Relaxed structures from a DFT study of butanal adsorbed on Co(0001), with a full layer of H in fcc hollows

They can include metastable forms and reference structures, such as a clean host or a free molecule. Learned potentials proposed many of the starting structures, and made any amorphous part.

A slab (C4Co64H24O, net moment 115.7 μB), relaxed in r2SCAN+rVV10 with the first 32 atoms held:
93
Lattice="9.8533 0 0 -4.9267 8.5332 0 0 0 28" pbc="T T F"
Co 0 1.422 5
Co 2.463 1.422 5
Co 4.927 1.422 5
Co 7.39 1.422 5
Co -1.232 3.555 5
Co 1.232 3.555 5
Co 3.695 3.555 5
Co 6.158 3.555 5
Co -2.463 5.689 5
Co 0 5.689 5
Co 2.463 5.689 5
Co 4.927 5.689 5
Co -3.695 7.822 5
Co -1.232 7.822 5
Co 1.232 7.822 5
Co 3.695 7.822 5
Co 1.232 0.711 7.001
Co 3.695 0.711 7.001
Co 6.158 0.711 7.001
Co 8.622 0.711 7.001
Co 0 2.844 7.001
Co 2.463 2.844 7.001
Co 4.927 2.844 7.001
Co 7.39 2.844 7.001
Co -1.232 4.978 7.001
Co 1.232 4.978 7.001
Co 3.695 4.978 7.001
Co 6.158 4.978 7.001
Co -2.463 7.111 7.001
Co 0 7.111 7.001
Co 2.463 7.111 7.001
Co 4.927 7.111 7.001
Co -0.026 1.438 9.052
Co 2.438 1.438 9.052
Co 4.901 1.438 9.054
Co 7.363 1.438 9.053
Co -1.258 3.571 9.055
Co 1.205 3.571 9.054
Co 3.67 3.571 9.055
Co 6.132 3.571 9.055
Co -2.49 5.703 9.055
Co -0.026 5.704 9.055
Co 2.437 5.703 9.054
Co 4.9 5.703 9.054
Co -3.72 7.836 9.052
Co -1.258 7.837 9.054
Co 1.205 7.838 9.053
Co 3.669 7.837 9.052
Co 1.207 0.728 11.024
Co 3.675 0.727 11.034
Co 6.13 0.727 11.036
Co 8.595 0.729 11.03
Co -0.026 2.861 11.035
Co 2.439 2.861 11.036
Co 4.901 2.858 11.039
Co 7.365 2.858 11.037
Co -1.256 4.993 11.038
Co 1.207 4.99 11.037
Co 3.669 4.991 11.038
Co 6.132 4.993 11.037
Co -2.487 7.122 11.037
Co -0.028 7.127 11.038
Co 2.438 7.124 11.03
Co 4.902 7.123 11.032
H 2.45 0.01 11.943
H 7.364 0.013 11.947
H 9.828 0.008 11.941
H 4.908 0.012 11.968
H 3.669 2.143 11.964
H 6.138 2.144 11.966
H 8.602 2.149 11.959
H 1.209 2.153 11.95
H -0.021 4.279 11.965
H 2.442 4.281 11.966
H 4.903 4.28 11.966
H 7.367 4.278 11.962
H -1.254 6.415 11.968
H 1.207 6.412 11.955
H 3.673 6.413 11.957
H 6.138 6.417 11.964
H 8.599 0.72 13.992
H 4.731 6.939 14.139
H 2.209 7.2 14.222
O 1.404 1.022 14.497
H -2.82 7.672 14.634
C -3.688 8.371 14.665
C 8.579 0.13 14.914
C 4.841 7.719 14.909
H 6.41 0.078 14.99
C 2.329 7.923 15.034
H 8.694 0.852 15.727
H 4.923 7.155 15.849
H 2.265 7.371 15.975

A slab (C4Co64H24O, net moment 115.7 μB), relaxed in r2SCAN+rVV10 with the first 32 atoms held:
93
Lattice="9.8533 0 0 -4.9267 8.5332 0 0 0 28" pbc="T T F"
Co 0 1.422 5
Co 2.463 1.422 5
Co 4.927 1.422 5
Co 7.39 1.422 5
Co -1.232 3.555 5
Co 1.232 3.555 5
Co 3.695 3.555 5
Co 6.158 3.555 5
Co -2.463 5.689 5
Co 0 5.689 5
Co 2.463 5.689 5
Co 4.927 5.689 5
Co -3.695 7.822 5
Co -1.232 7.822 5
Co 1.232 7.822 5
Co 3.695 7.822 5
Co 1.232 0.711 7.001
Co 3.695 0.711 7.001
Co 6.158 0.711 7.001
Co 8.622 0.711 7.001
Co 0 2.844 7.001
Co 2.463 2.844 7.001
Co 4.927 2.844 7.001
Co 7.39 2.844 7.001
Co -1.232 4.978 7.001
Co 1.232 4.978 7.001
Co 3.695 4.978 7.001
Co 6.158 4.978 7.001
Co -2.463 7.111 7.001
Co 0 7.111 7.001
Co 2.463 7.111 7.001
Co 4.927 7.111 7.001
Co -0.025 1.436 9.053
Co 2.439 1.436 9.054
Co 4.901 1.436 9.054
Co 7.365 1.436 9.053
Co -1.256 3.569 9.055
Co 1.207 3.568 9.055
Co 3.67 3.568 9.055
Co 6.133 3.568 9.054
Co -2.488 5.702 9.053
Co -0.025 5.702 9.054
Co 2.439 5.701 9.052
Co 4.902 5.701 9.052
Co -3.719 7.836 9.052
Co -1.256 7.836 9.054
Co 1.206 7.836 9.052
Co 3.67 7.836 9.051
Co 1.211 0.725 11.035
Co 3.667 0.724 11.039
Co 6.132 0.724 11.031
Co 8.598 0.725 11.032
Co -0.023 2.857 11.037
Co 2.439 2.858 11.039
Co 4.901 2.86 11.039
Co 7.367 2.859 11.036
Co -1.257 4.991 11.039
Co 1.209 4.99 11.037
Co 3.672 4.986 11.037
Co 6.135 4.987 11.035
Co -2.484 7.126 11.033
Co -0.025 7.123 11.036
Co 2.436 7.124 11.029
Co 4.904 7.124 11.022
H 7.368 0.007 11.949
H 9.837 0.013 11.946
H 3.67 6.409 11.942
H 6.144 6.406 11.942
H 2.438 0.01 11.966
H 4.902 0.01 11.958
H 1.21 2.143 11.964
H 3.675 2.143 11.966
H 6.139 2.146 11.957
H 8.6 2.147 11.96
H -0.02 4.277 11.962
H 2.443 4.28 11.968
H 4.906 4.282 11.971
H 7.369 4.279 11.967
H -1.251 6.41 11.965
H 1.209 6.411 11.96
H 8.604 0.632 13.99
H 2.375 6.976 14.137
H 6.082 0.665 14.216
O 5.436 7.155 14.483
H 4.294 5.502 14.627
C 4.371 6.614 14.657
C 8.106 0.311 14.911
C 3.08 7.33 14.905
C 6.743 0.976 15.03
H 6.827 2.064 14.989
H 8.764 0.627 15.724
H 2.667 6.941 15.847
H 6.251 0.712 15.97

A slab (C4Co64H24O, net moment 115.7 μB), relaxed in r2SCAN+rVV10 with the first 32 atoms held:
93
Lattice="9.8533 0 0 -4.9267 8.5332 0 0 0 28" pbc="T T F"
Co 0 1.422 5
Co 2.463 1.422 5
Co 4.927 1.422 5
Co 7.39 1.422 5
Co -1.232 3.555 5
Co 1.232 3.555 5
Co 3.695 3.555 5
Co 6.158 3.555 5
Co -2.463 5.689 5
Co 0 5.689 5
Co 2.463 5.689 5
Co 4.927 5.689 5
Co -3.695 7.822 5
Co -1.232 7.822 5
Co 1.232 7.822 5
Co 3.695 7.822 5
Co 1.232 0.711 7.001
Co 3.695 0.711 7.001
Co 6.158 0.711 7.001
Co 8.622 0.711 7.001
Co 0 2.844 7.001
Co 2.463 2.844 7.001
Co 4.927 2.844 7.001
Co 7.39 2.844 7.001
Co -1.232 4.978 7.001
Co 1.232 4.978 7.001
Co 3.695 4.978 7.001
Co 6.158 4.978 7.001
Co -2.463 7.111 7.001
Co 0 7.111 7.001
Co 2.463 7.111 7.001
Co 4.927 7.111 7.001
Co -0.025 1.437 9.054
Co 2.439 1.436 9.055
Co 4.902 1.436 9.054
Co 7.365 1.435 9.052
Co -1.255 3.569 9.052
Co 1.207 3.57 9.055
Co 3.67 3.57 9.054
Co 6.133 3.569 9.052
Co -2.488 5.703 9.052
Co -0.024 5.703 9.053
Co 2.438 5.703 9.055
Co 4.901 5.703 9.053
Co -3.72 7.836 9.053
Co -1.256 7.836 9.054
Co 1.207 7.836 9.055
Co 3.669 7.835 9.054
Co 1.205 0.726 11.039
Co 3.673 0.725 11.037
Co 6.134 0.724 11.036
Co 8.599 0.719 11.034
Co -0.02 2.859 11.037
Co 2.439 2.857 11.038
Co 4.901 2.857 11.036
Co 7.364 2.856 11.024
Co -1.253 4.992 11.033
Co 1.206 4.992 11.037
Co 3.671 4.993 11.037
Co 6.131 4.991 11.03
Co -2.486 7.125 11.03
Co -0.023 7.126 11.037
Co 2.439 7.126 11.04
Co 4.899 7.127 11.036
H 8.608 2.138 11.941
H 7.371 4.284 11.941
H 6.135 6.415 11.947
H 2.442 0.014 11.957
H 4.905 0.011 11.966
H 7.369 0.017 11.964
H 9.835 0.01 11.968
H 1.209 2.145 11.968
H 3.675 2.144 11.965
H 6.132 2.143 11.953
H -0.024 4.275 11.966
H 2.443 4.28 11.962
H 4.904 4.275 11.958
H -1.253 6.413 11.958
H 1.209 6.412 11.965
H 3.676 6.411 11.967
H 6.141 4.932 13.997
H -1.195 5.296 14.147
H -2.785 7.274 14.243
O 7.329 2.53 14.498
H -0.561 2.962 14.626
C -1.619 3.311 14.664
C -1.79 4.777 14.914
C 6.625 5.262 14.921
H 5.491 7.112 15.013
C -3.325 6.775 15.053
H 6.08 4.768 15.73
H -1.272 5.01 15.856
H -2.895 7.121 15.996

A slab (C4Co64H24O, net moment 115.7 μB), relaxed in r2SCAN+rVV10 with the first 32 atoms held:
93
Lattice="9.8533 0 0 -4.9267 8.5332 0 0 0 28" pbc="T T F"
Co 0 1.422 5
Co 2.463 1.422 5
Co 4.927 1.422 5
Co 7.39 1.422 5
Co -1.232 3.555 5
Co 1.232 3.555 5
Co 3.695 3.555 5
Co 6.158 3.555 5
Co -2.463 5.689 5
Co 0 5.689 5
Co 2.463 5.689 5
Co 4.927 5.689 5
Co -3.695 7.822 5
Co -1.232 7.822 5
Co 1.232 7.822 5
Co 3.695 7.822 5
Co 1.232 0.711 7.001
Co 3.695 0.711 7.001
Co 6.158 0.711 7.001
Co 8.622 0.711 7.001
Co 0 2.844 7.001
Co 2.463 2.844 7.001
Co 4.927 2.844 7.001
Co 7.39 2.844 7.001
Co -1.232 4.978 7.001
Co 1.232 4.978 7.001
Co 3.695 4.978 7.001
Co 6.158 4.978 7.001
Co -2.463 7.111 7.001
Co 0 7.111 7.001
Co 2.463 7.111 7.001
Co 4.927 7.111 7.001
Co -0.025 1.436 9.055
Co 2.438 1.437 9.054
Co 4.903 1.437 9.053
Co 7.367 1.436 9.054
Co -1.256 3.568 9.052
Co 1.208 3.569 9.053
Co 3.671 3.57 9.055
Co 6.134 3.57 9.053
Co -2.489 5.703 9.052
Co -0.023 5.703 9.052
Co 2.44 5.703 9.054
Co 4.902 5.703 9.055
Co -3.72 7.837 9.054
Co -1.256 7.836 9.051
Co 1.208 7.836 9.053
Co 3.671 7.837 9.055
Co 1.208 0.727 11.036
Co 3.671 0.726 11.031
Co 6.138 0.726 11.036
Co 8.597 0.727 11.04
Co -0.023 2.857 11.037
Co 2.438 2.859 11.037
Co 4.906 2.86 11.038
Co 7.366 2.853 11.034
Co -1.253 4.99 11.024
Co 1.21 4.99 11.035
Co 3.672 4.99 11.037
Co 6.131 4.993 11.038
Co -2.49 7.126 11.034
Co -0.02 7.125 11.029
Co 2.439 7.126 11.038
Co 4.905 7.124 11.037
H 4.908 0.015 11.948
H 7.362 4.272 11.943
H -1.254 6.417 11.94
H 2.444 0.013 11.957
H 7.367 0.011 11.968
H 9.834 0.013 11.963
H 1.212 2.145 11.965
H 3.675 2.148 11.956
H 6.136 2.143 11.966
H 8.602 2.15 11.966
H -0.014 4.276 11.951
H 2.442 4.277 11.964
H 4.909 4.279 11.969
H 1.213 6.408 11.957
H 3.673 6.413 11.961
H 6.141 6.409 11.968
H 0.018 7.108 13.996
H -2.506 7.417 14.16
H 3.969 0.896 14.251
O -1.116 4.679 14.499
H 6.766 5.069 14.642
C -2.037 5.44 14.672
C -1.896 6.91 14.924
C -0.468 7.426 14.923
H 5.554 0.766 15.012
C 4.524 0.407 15.057
H 0.092 6.943 15.728
H -2.413 7.131 15.868
H 4.091 0.743 16.003

A slab (C4Co64H24O, net moment 115.9 μB), relaxed in r2SCAN+rVV10 with the first 32 atoms held:
93
Lattice="9.8533 0 0 -4.9267 8.5332 0 0 0 28" pbc="T T F"
Co 0 1.422 5
Co 2.463 1.422 5
Co 4.927 1.422 5
Co 7.39 1.422 5
Co -1.232 3.555 5
Co 1.232 3.555 5
Co 3.695 3.555 5
Co 6.158 3.555 5
Co -2.463 5.689 5
Co 0 5.689 5
Co 2.463 5.689 5
Co 4.927 5.689 5
Co -3.695 7.822 5
Co -1.232 7.822 5
Co 1.232 7.822 5
Co 3.695 7.822 5
Co 1.232 0.711 7.001
Co 3.695 0.711 7.001
Co 6.158 0.711 7.001
Co 8.622 0.711 7.001
Co 0 2.844 7.001
Co 2.463 2.844 7.001
Co 4.927 2.844 7.001
Co 7.39 2.844 7.001
Co -1.232 4.978 7.001
Co 1.232 4.978 7.001
Co 3.695 4.978 7.001
Co 6.158 4.978 7.001
Co -2.463 7.111 7.001
Co 0 7.111 7.001
Co 2.463 7.111 7.001
Co 4.927 7.111 7.001
Co 4.903 1.442 9.046
Co 7.366 1.443 9.045
Co -1.251 3.566 9.035
Co 3.665 3.566 9.035
Co -0.031 5.699 9.043
Co 2.446 5.701 9.041
Co -3.719 7.842 9.035
Co -1.262 7.832 9.046
Co 3.676 7.832 9.044
Co -0.022 1.438 9.074
Co 2.437 1.438 9.077
Co 1.207 3.565 9.073
Co 6.133 3.573 9.054
Co -2.492 5.701 9.053
Co 4.904 5.702 9.052
Co 1.206 7.836 9.057
Co 3.714 0.699 11.003
Co 6.136 0.72 11.045
Co 8.562 0.696 11.001
Co 4.907 2.863 11.029
Co 7.358 2.861 11.023
Co -1.265 4.996 11.017
Co 1.215 5.039 10.993
Co 3.683 4.986 11.02
Co 6.134 4.991 11.038
Co -2.49 7.117 11.028
Co -0.019 7.123 11.049
Co 2.436 7.125 11.036
Co 4.913 7.12 11.025
Co 1.207 0.733 11.097
Co -0.018 2.848 11.09
Co 2.43 2.852 11.103
H 3.721 2.107 11.944
H 8.544 2.102 11.932
H -0.008 4.347 11.909
H 2.442 4.344 11.932
H 3.676 6.409 11.933
H -2.428 8.521 11.94
H 4.847 8.515 11.948
H 4.924 0 11.984
H 7.36 -0.001 11.974
H 6.137 2.147 11.958
H 4.905 4.281 11.967
H 7.37 4.277 11.959
H -1.255 6.409 11.959
H 1.215 6.423 11.978
H 6.135 6.41 11.967
O 1.212 2.132 12.505
H -0.841 3.523 13.819
C 1.362 1.967 13.913
H 2.375 1.585 14.088
H 1.68 4.064 14.137
H 0.646 1.2 14.239
H -0.096 5.785 14.56
C 1.128 3.27 14.654
C -0.344 3.647 14.785
C -0.54 5.077 15.267
H -1.598 5.326 15.364
H -0.833 2.945 15.469
H 1.575 3.186 15.651
H -0.064 5.237 16.238

A slab (C4Co64H24O, net moment 115.9 μB), relaxed in r2SCAN+rVV10 with the first 32 atoms held:
93
Lattice="9.8533 0 0 -4.9267 8.5332 0 0 0 28" pbc="T T F"
Co 0 1.422 5
Co 2.463 1.422 5
Co 4.927 1.422 5
Co 7.39 1.422 5
Co -1.232 3.555 5
Co 1.232 3.555 5
Co 3.695 3.555 5
Co 6.158 3.555 5
Co -2.463 5.689 5
Co 0 5.689 5
Co 2.463 5.689 5
Co 4.927 5.689 5
Co -3.695 7.822 5
Co -1.232 7.822 5
Co 1.232 7.822 5
Co 3.695 7.822 5
Co 1.232 0.711 7.001
Co 3.695 0.711 7.001
Co 6.158 0.711 7.001
Co 8.622 0.711 7.001
Co 0 2.844 7.001
Co 2.463 2.844 7.001
Co 4.927 2.844 7.001
Co 7.39 2.844 7.001
Co -1.232 4.978 7.001
Co 1.232 4.978 7.001
Co 3.695 4.978 7.001
Co 6.158 4.978 7.001
Co -2.463 7.111 7.001
Co 0 7.111 7.001
Co 2.463 7.111 7.001
Co 4.927 7.111 7.001
Co 4.902 1.444 9.042
Co 7.364 1.445 9.045
Co -1.252 3.567 9.035
Co 3.663 3.567 9.035
Co -0.033 5.698 9.047
Co 2.442 5.701 9.046
Co -3.722 7.842 9.034
Co -1.262 7.832 9.042
Co 3.673 7.833 9.044
Co -0.023 1.437 9.073
Co 2.433 1.438 9.075
Co 1.207 3.567 9.074
Co 6.133 3.574 9.053
Co -2.492 5.699 9.053
Co 4.9 5.702 9.053
Co 1.204 7.837 9.057
Co 3.715 0.702 10.992
Co 6.132 0.722 11.047
Co 8.556 0.701 11.001
Co 4.907 2.867 11.022
Co 7.361 2.864 11.027
Co -1.265 4.993 11.028
Co 1.21 5.038 11.004
Co 3.677 4.985 11.026
Co 6.131 4.993 11.038
Co -2.49 7.113 11.016
Co -0.023 7.127 11.05
Co 2.434 7.127 11.035
Co 4.907 7.117 11.021
Co 1.198 0.731 11.099
Co -0.015 2.853 11.086
Co 2.426 2.856 11.104
H 3.721 2.112 11.925
H 8.55 2.11 11.937
H -0.016 4.34 11.937
H 3.672 6.411 11.934
H -2.422 8.523 11.911
H 4.834 8.514 11.941
H 4.918 0.005 11.986
H 7.356 0.003 11.975
H 6.133 2.15 11.955
H 2.434 4.345 11.951
H 4.904 4.281 11.968
H 7.365 4.279 11.965
H -1.258 6.411 11.958
H 1.211 6.428 11.977
H 6.133 6.413 11.962
O 1.195 2.154 12.503
H -3.548 8.224 13.835
C 1.122 2.368 13.911
H 3.105 1.617 14.131
H 1.284 3.438 14.085
H 0.103 2.119 14.236
H -1.199 7.754 14.522
C 2.145 1.529 14.654
C 1.753 0.061 14.794
C -2.014 7.721 15.25
H -2.318 6.678 15.361
H -4.01 8.514 15.496
H 2.298 1.966 15.647
H -1.616 8.06 16.21

A slab (C4Co64H24O, net moment 98.7 μB), relaxed in rev-vdW-DF2 with the first 32 atoms held:
93
Lattice="9.8918 0 0 -4.9459 8.5665 0 0 0 28.1092" pbc="T T F"
Co 0 1.428 5.019
Co 2.473 1.428 5.019
Co 4.946 1.428 5.019
Co 7.419 1.428 5.019
Co -1.237 3.569 5.019
Co 1.237 3.569 5.019
Co 3.709 3.569 5.019
Co 6.182 3.569 5.019
Co -2.473 5.711 5.019
Co 0 5.711 5.019
Co 2.473 5.711 5.019
Co 4.946 5.711 5.019
Co -3.709 7.853 5.019
Co -1.237 7.853 5.019
Co 1.237 7.853 5.019
Co 3.709 7.853 5.019
Co 1.237 0.714 7.028
Co 3.709 0.714 7.028
Co 6.182 0.714 7.028
Co 8.656 0.714 7.028
Co 0 2.855 7.028
Co 2.473 2.855 7.028
Co 4.946 2.855 7.028
Co 7.419 2.855 7.028
Co -1.237 4.997 7.028
Co 1.237 4.997 7.028
Co 3.709 4.997 7.028
Co 6.182 4.997 7.028
Co -2.473 7.139 7.028
Co 0 7.139 7.028
Co 2.473 7.139 7.028
Co 4.946 7.139 7.028
Co -0.001 1.429 9.047
Co 2.473 1.429 9.047
Co 4.945 1.429 9.047
Co 7.417 1.429 9.047
Co -1.238 3.57 9.049
Co 1.236 3.57 9.048
Co 3.709 3.57 9.048
Co 6.181 3.57 9.049
Co -2.474 5.711 9.048
Co -0.001 5.711 9.049
Co 2.472 5.711 9.048
Co 4.945 5.71 9.047
Co -3.71 7.852 9.046
Co -1.237 7.853 9.048
Co 1.235 7.853 9.048
Co 3.708 7.853 9.046
Co 1.236 0.716 11.022
Co 3.71 0.715 11.028
Co 6.18 0.716 11.029
Co 8.653 0.716 11.026
Co 0 2.856 11.03
Co 2.471 2.856 11.03
Co 4.943 2.855 11.032
Co 7.417 2.856 11.031
Co -1.238 4.998 11.032
Co 1.235 4.997 11.031
Co 3.707 4.996 11.03
Co 6.181 4.997 11.03
Co -2.473 7.14 11.029
Co -0.002 7.14 11.031
Co 2.471 7.139 11.026
Co 4.945 7.139 11.025
H 2.473 0.002 11.943
H 7.412 0.002 11.944
H 9.887 0 11.939
H -3.713 6.43 11.949
H 3.705 6.428 11.948
H 4.943 0.003 11.955
H 1.231 2.145 11.952
H 3.702 2.142 11.955
H 6.179 2.142 11.955
H 8.652 2.144 11.951
H -0.003 4.285 11.954
H 2.469 4.287 11.955
H 4.94 4.286 11.954
H 7.413 4.285 11.954
H -1.243 6.43 11.955
H 1.231 6.427 11.95
H 8.728 0.671 14.045
H 4.888 6.936 14.175
H 2.333 7.159 14.27
O 1.524 1.007 14.611
H -2.705 7.68 14.731
C -3.584 8.379 14.757
C 8.719 0.073 14.971
C 4.978 7.709 14.966
H 6.54 0 15.062
C 2.453 7.881 15.094
H 8.824 0.801 15.792
H 5.052 7.124 15.905
H 2.4 7.317 16.038

A slab (C4Co64H24O, net moment 100.5 μB), relaxed in vdW-DF2 with the first 32 atoms held:
93
Lattice="10.2031 0 0 -5.1016 8.8362 0 0 0 28.994" pbc="T T F"
Co 0 1.472 5.178
Co 2.55 1.472 5.178
Co 5.102 1.472 5.178
Co 7.652 1.472 5.178
Co -1.276 3.681 5.178
Co 1.276 3.681 5.178
Co 3.826 3.681 5.178
Co 6.377 3.681 5.178
Co -2.55 5.891 5.178
Co 0 5.891 5.178
Co 2.55 5.891 5.178
Co 5.102 5.891 5.178
Co -3.826 8.1 5.178
Co -1.276 8.1 5.178
Co 1.276 8.1 5.178
Co 3.826 8.1 5.178
Co 1.276 0.736 7.25
Co 3.826 0.736 7.25
Co 6.377 0.736 7.25
Co 8.928 0.736 7.25
Co 0 2.945 7.25
Co 2.55 2.945 7.25
Co 5.102 2.945 7.25
Co 7.652 2.945 7.25
Co -1.276 5.155 7.25
Co 1.276 5.155 7.25
Co 3.826 5.155 7.25
Co 6.377 5.155 7.25
Co -2.55 7.363 7.25
Co 0 7.363 7.25
Co 2.55 7.363 7.25
Co 5.102 7.363 7.25
Co -0.003 1.475 9.331
Co 2.55 1.475 9.332
Co 5.099 1.475 9.333
Co 7.648 1.475 9.331
Co -1.279 3.683 9.334
Co 1.273 3.683 9.334
Co 3.824 3.683 9.334
Co 6.374 3.683 9.334
Co -2.554 5.892 9.333
Co -0.003 5.892 9.334
Co 2.548 5.891 9.333
Co 5.099 5.89 9.332
Co -3.828 8.1 9.33
Co -1.278 8.101 9.333
Co 1.272 8.101 9.332
Co 3.823 8.101 9.33
Co 1.272 0.741 11.37
Co 3.824 0.739 11.38
Co 6.371 0.74 11.379
Co 8.922 0.74 11.371
Co -0.004 2.948 11.38
Co 2.546 2.948 11.381
Co 5.096 2.946 11.382
Co 7.648 2.947 11.381
Co -1.28 5.157 11.382
Co 1.271 5.156 11.381
Co 3.821 5.155 11.38
Co 6.372 5.156 11.38
Co -2.554 7.365 11.38
Co -0.005 7.366 11.381
Co 2.546 7.364 11.374
Co 5.097 7.363 11.372
H 2.545 0.002 12.263
H 5.095 0.005 12.275
H 7.643 0.004 12.26
H 10.193 0.001 12.252
H 1.266 2.214 12.267
H 3.816 2.211 12.273
H 6.37 2.212 12.274
H 8.921 2.212 12.269
H -0.008 4.422 12.274
H 2.543 4.424 12.274
H 5.092 4.423 12.274
H 7.643 4.421 12.273
H -1.285 6.633 12.275
H 1.267 6.632 12.271
H 3.819 6.633 12.268
H 6.368 6.635 12.271
H 8.951 0.693 14.493
H 5.014 7.253 14.652
H 2.435 7.428 14.727
O 1.461 1.091 15.035
H -2.903 8.052 15.201
C -3.786 8.73 15.207
C 8.954 0.108 15.418
C 5.089 8.032 15.427
C 2.538 8.152 15.541
H 1.673 8.819 15.502
H 9.035 0.834 16.232
H 5.17 7.474 16.372
H 2.494 7.599 16.484

A slab (C4Co64H24O, net moment 98.9 μB), relaxed in rev-vdW-DF2 with the first 32 atoms held:
93
Lattice="9.8918 0 0 -4.9459 8.5665 0 0 0 28.1092" pbc="T T F"
Co 0 1.428 5.019
Co 2.473 1.428 5.019
Co 4.946 1.428 5.019
Co 7.419 1.428 5.019
Co -1.237 3.569 5.019
Co 1.237 3.569 5.019
Co 3.709 3.569 5.019
Co 6.182 3.569 5.019
Co -2.473 5.711 5.019
Co 0 5.711 5.019
Co 2.473 5.711 5.019
Co 4.946 5.711 5.019
Co -3.709 7.853 5.019
Co -1.237 7.853 5.019
Co 1.237 7.853 5.019
Co 3.709 7.853 5.019
Co 1.237 0.714 7.028
Co 3.709 0.714 7.028
Co 6.182 0.714 7.028
Co 8.656 0.714 7.028
Co 0 2.855 7.028
Co 2.473 2.855 7.028
Co 4.946 2.855 7.028
Co 7.419 2.855 7.028
Co -1.237 4.997 7.028
Co 1.237 4.997 7.028
Co 3.709 4.997 7.028
Co 6.182 4.997 7.028
Co -2.473 7.139 7.028
Co 0 7.139 7.028
Co 2.473 7.139 7.028
Co 4.946 7.139 7.028
Co 4.946 1.433 9.04
Co 7.416 1.431 9.043
Co -1.231 3.566 9.048
Co 3.702 3.566 9.049
Co 6.182 3.572 9.04
Co -2.476 5.709 9.039
Co -0.004 5.711 9.043
Co 2.476 5.71 9.045
Co 4.947 5.709 9.041
Co -3.711 7.86 9.049
Co -1.24 7.851 9.04
Co 1.235 7.853 9.046
Co 3.711 7.851 9.044
Co 0.001 1.429 9.06
Co 2.468 1.43 9.06
Co 1.236 3.567 9.06
Co 3.738 0.699 10.998
Co 6.18 0.715 11.032
Co 8.624 0.699 11.006
Co 4.953 2.859 11.017
Co 7.409 2.858 11.018
Co -1.244 5.005 11.018
Co 1.235 5.031 11.007
Co 3.712 5.003 11.023
Co 6.181 4.998 11.024
Co -2.47 7.128 11.012
Co -0.002 7.14 11.033
Co 2.468 7.141 11.031
Co 4.939 7.13 11.02
Co 1.228 0.717 11.081
Co 0.007 2.852 11.08
Co 2.464 2.856 11.085
H 3.757 2.124 11.926
H 8.603 2.123 11.934
H 6.176 2.15 11.949
H -2.473 4.283 11.944
H -0.011 4.339 11.933
H 2.475 4.342 11.942
H 4.939 4.283 11.947
H -3.713 6.431 11.943
H -1.248 6.426 11.95
H -2.423 8.536 11.912
H 4.886 8.531 11.937
H 4.943 0.002 11.958
H 7.409 0.003 11.962
H 1.229 6.432 11.963
H 3.711 6.423 11.952
O 1.221 2.155 12.469
H -3.515 8.212 13.826
C 1.152 2.35 13.892
H 3.15 1.599 14.096
H 1.308 3.428 14.074
H 0.127 2.088 14.213
H -1.154 7.765 14.546
C 2.186 1.509 14.628
C 1.799 0.037 14.788
C -1.985 7.739 15.269
H -2.289 6.689 15.389
H -3.995 8.53 15.491
H 2.345 1.961 15.624
H -1.596 8.091 16.237

A slab (C4Co64H24O, net moment 101.1 μB), relaxed in vdW-DF2 with the first 32 atoms held:
93
Lattice="10.2031 0 0 -5.1016 8.8362 0 0 0 28.994" pbc="T T F"
Co 0 1.472 5.178
Co 2.55 1.472 5.178
Co 5.102 1.472 5.178
Co 7.652 1.472 5.178
Co -1.276 3.681 5.178
Co 1.276 3.681 5.178
Co 3.826 3.681 5.178
Co 6.377 3.681 5.178
Co -2.55 5.891 5.178
Co 0 5.891 5.178
Co 2.55 5.891 5.178
Co 5.102 5.891 5.178
Co -3.826 8.1 5.178
Co -1.276 8.1 5.178
Co 1.276 8.1 5.178
Co 3.826 8.1 5.178
Co 1.276 0.736 7.25
Co 3.826 0.736 7.25
Co 6.377 0.736 7.25
Co 8.928 0.736 7.25
Co 0 2.945 7.25
Co 2.55 2.945 7.25
Co 5.102 2.945 7.25
Co 7.652 2.945 7.25
Co -1.276 5.155 7.25
Co 1.276 5.155 7.25
Co 3.826 5.155 7.25
Co 6.377 5.155 7.25
Co -2.55 7.363 7.25
Co 0 7.363 7.25
Co 2.55 7.363 7.25
Co 5.102 7.363 7.25
Co 5.101 1.479 9.325
Co 7.648 1.477 9.329
Co -1.27 3.679 9.328
Co 3.816 3.679 9.329
Co 6.374 3.686 9.324
Co -2.556 5.89 9.323
Co -0.006 5.891 9.329
Co 2.553 5.891 9.331
Co 5.102 5.89 9.325
Co -3.83 8.109 9.329
Co -1.28 8.098 9.325
Co 1.272 8.101 9.332
Co 3.826 8.098 9.329
Co 0.002 1.476 9.352
Co 2.542 1.478 9.352
Co 1.274 3.678 9.354
Co 3.857 0.722 11.342
Co 1.261 0.738 11.438
Co 6.373 0.738 11.385
Co 8.893 0.721 11.356
Co 0.002 2.945 11.44
Co 7.641 2.95 11.368
Co 2.543 2.952 11.448
Co 5.107 2.95 11.366
Co -1.287 5.164 11.368
Co 1.272 5.193 11.356
Co 3.827 5.163 11.372
Co 6.372 5.157 11.373
Co -2.551 7.352 11.358
Co -0.004 7.366 11.386
Co 2.543 7.368 11.384
Co 5.092 7.355 11.369
H 3.871 2.192 12.247
H -2.509 8.807 12.224
H 5.099 0 12.283
H 7.636 0.001 12.286
H 6.367 2.217 12.269
H 8.871 2.192 12.257
H 5.093 4.421 12.266
H 7.645 4.422 12.263
H -0.015 4.476 12.255
H 2.551 4.48 12.267
H -1.288 6.633 12.272
H 1.266 6.641 12.287
H 3.823 6.628 12.273
H 6.37 6.634 12.262
H 5.043 8.801 12.261
O 1.261 2.223 12.869
C 1.174 2.429 14.312
H -3.476 8.557 14.288
H 1.277 3.506 14.483
H 3.212 1.79 14.558
H 0.169 2.121 14.626
H -1.102 8.247 15.036
C 2.255 1.647 15.072
C 1.954 0.142 15.241
C -1.93 8.182 15.748
H 1.115 0.023 15.936
H -2.176 7.125 15.877
H 2.365 2.107 16.062
H -1.576 8.566 16.709
